Relaxed crystal structures

LiBO2 (Cmc21), relaxed in PBEsol:
{"group": "Cmc2_1", "cell": {"a": 3.298, "b": 10.658, "c": 4.363}, "sites": [["Li", "4a", 0, 0.2199, 0.2123], ["B", "4a", 0, 0.0638, 0.6804], ["O", "4a", 0, 0.0445, 0.3603], ["O", "4a", 0, 0.1819, 0.7791]]}

Li2B4O7 (Imm2), relaxed in r2SCAN:
{"group": "Imm2", "cell": {"a": 3.351, "b": 18.159, "c": 4.355}, "sites": [["Li", "4d", 0, 0.2331, 0.212], ["B", "4d", 0, 0.0689, 0.1711], ["B", "4d", 0, 0.1412, 0.6815], ["O", "2a", 0, 0, 0.2954], ["O", "4d", 0, 0.0787, 0.8617], ["O", "4d", 0, 0.1296, 0.3603], ["O", "4d", 0, 0.2108, 0.7753]]}

LiBO2 (R3), relaxed in r2SCAN:
{"group": "R3", "cell": {"a": 12.106, "c": 3.143}, "sites": [["Li", "9b", 0.3597, 0.2208, 0.48], ["B", "9b", 0.134, 0.0871, 0.007], ["O", "9b", 0.0444, 0.1294, 0.0177], ["O", "9b", 0.2561, 0.1739, -0.0063]]}
